Relaxed structures: In2Se3-oct on SnS2

In the stack, the two sheets are strained by up to about 3% to share a cell.

The stack (In14S18Se21Sn9), relaxed in r2SCAN+rVV10:
62
Lattice="10.8201 0 0 -5.4101 9.3705 0 0 0 27.1335" pbc="T T F"
S -0.002 2.079 6.983
S 3.608 2.084 6.983
S 7.211 2.079 6.983
S -1.806 5.203 6.98
S 1.807 5.207 6.978
S 5.414 5.206 6.984
S -3.608 8.331 6.987
S -0.005 8.335 6.982
S 3.605 8.328 6.985
Sn -0.001 0 8.476
Sn 3.604 0 8.473
Sn 7.213 0.002 8.471
Sn 1.805 3.122 8.465
Sn 5.41 3.123 8.471
Sn 9.017 3.12 8.467
Sn -0.002 6.247 8.456
Sn 3.607 6.249 8.469
Sn 7.211 6.246 8.471
S 0.01 4.163 9.934
S 3.61 4.176 9.95
S -1.813 7.274 9.947
S 1.788 7.296 9.943
S 1.809 1.044 9.96
S 5.403 1.042 9.958
S 9.019 1.04 9.96
S 7.218 4.154 9.953
S 5.407 7.288 9.961
Se 0.308 0.169 13.408
Se 7.267 1.512 13.407
Se 3.399 2.838 13.412
Se -0.47 4.188 13.435
Se 6.491 5.53 13.41
Se 2.639 6.857 13.423
Se -1.227 8.21 13.419
In 2.628 0.618 14.707
In 9.583 1.951 14.708
In 5.722 3.295 14.705
In 1.86 4.631 14.711
In -2.011 5.976 14.71
In 4.952 7.312 14.707
In 1.087 8.652 14.708
Se 4.949 1.064 16.38
Se 1.084 2.401 16.378
Se 8.039 3.74 16.379
Se 4.177 5.078 16.378
Se 0.312 6.419 16.379
Se -3.552 7.757 16.376
Se 3.402 9.095 16.377
In 4.947 1.062 18.896
In 1.082 2.4 18.895
In 8.036 3.738 18.896
In 4.174 5.076 18.896
In 0.309 6.416 18.895
In -3.555 7.755 18.895
In 3.399 9.094 18.895
Se 0.31 0.169 20.104
Se 7.267 1.508 20.107
Se 3.401 2.846 20.107
Se -0.463 4.185 20.104
Se 6.493 5.525 20.106
Se 2.63 6.862 20.105
Se -1.236 8.201 20.105
